Relaxed structures: RbNa2SbO4

In RbNa2SbO4, a fraction x of the Sb atoms was replaced by As. Every composition used one cell of 24 atoms with 3 of these sites, and the atoms and the lattice relaxed.

RbNa2SbO4 (I222), relaxed in r2SCAN (VASP):
{"group": "I222", "cell": {"a": 5.952, "b": 5.952, "c": 7.644}, "sites": [["Na", "4j", 0, 0.5, 0.2504], ["O", "8k", 0.1848, 0.1848, 0.6412], ["Rb", "2a", 0, 0, 0], ["Sb", "2c", 0, 0, 0.5]]}

RbNa2SbO4 (started in I222), relaxed in PBEsol (VASP):
{"group": "I-42m", "cell": {"a": 5.96, "c": 7.673}, "sites": [["Na", "4d", 0, 0.5, 0.25], ["O", "8i", 0.1861, 0.1861, 0.6406], ["Rb", "2a", 0, 0, 0], ["Sb", "2b", 0, 0, 0.5]]}

Rb3Na6Sb2AsO12 (I222), relaxed in PBEsol (VASP):
{"group": "I222", "cell": {"a": 5.901, "b": 7.641, "c": 17.705}, "sites": [["As", "2d", 0, 0.5, 0], ["Na", "4h", 0, 0.237, 0.5], ["Na", "8k", 0.0026, 0.2568, 0.8361], ["O", "8k", 0.1713, 0.3733, 0.057], ["O", "8k", 0.1833, 0.3561, 0.3962], ["O", "8k", 0.1899, 0.3586, 0.7284], ["Rb", "2a", 0, 0, 0], ["Rb", "4i", 0, 0, 0.3341], ["Sb", "4j", 0, 0.5, 0.3336]]}

Rb3Na6SbAs2O12 (I222), relaxed in PBEsol (VASP):
{"group": "I222", "cell": {"a": 5.848, "b": 7.577, "c": 17.545}, "sites": [["As", "4i", 0, 0, 0.3327], ["Na", "4h", 0, 0.236, 0.5], ["Na", "8k", 0.0029, 0.2569, 0.8309], ["O", "8k", 0.1682, 0.1309, 0.2753], ["O", "8k", 0.1754, 0.1265, 0.6101], ["O", "8k", 0.1872, 0.1451, 0.9376], ["Rb", "2d", 0, 0.5, 0], ["Rb", "4j", 0, 0.5, 0.3325], ["Sb", "2a", 0, 0, 0]]}

RbNa2AsO4 (I222), relaxed in r2SCAN (VASP):
{"group": "I222", "cell": {"a": 5.784, "b": 5.786, "c": 7.466}, "sites": [["As", "2c", 0, 0, 0.5], ["Na", "4j", 0, 0.5, 0.2502], ["O", "8k", 0.1713, 0.1713, 0.6308], ["Rb", "2a", 0, 0, 0]]}

RbNa2AsO4 (started in I222), relaxed in PBEsol (VASP):
{"group": "I-42m", "cell": {"a": 5.801, "c": 7.481}, "sites": [["As", "2b", 0, 0, 0.5], ["Na", "4d", 0, 0.5, 0.25], ["O", "8i", 0.1725, 0.1725, 0.369], ["Rb", "2a", 0, 0, 0]]}
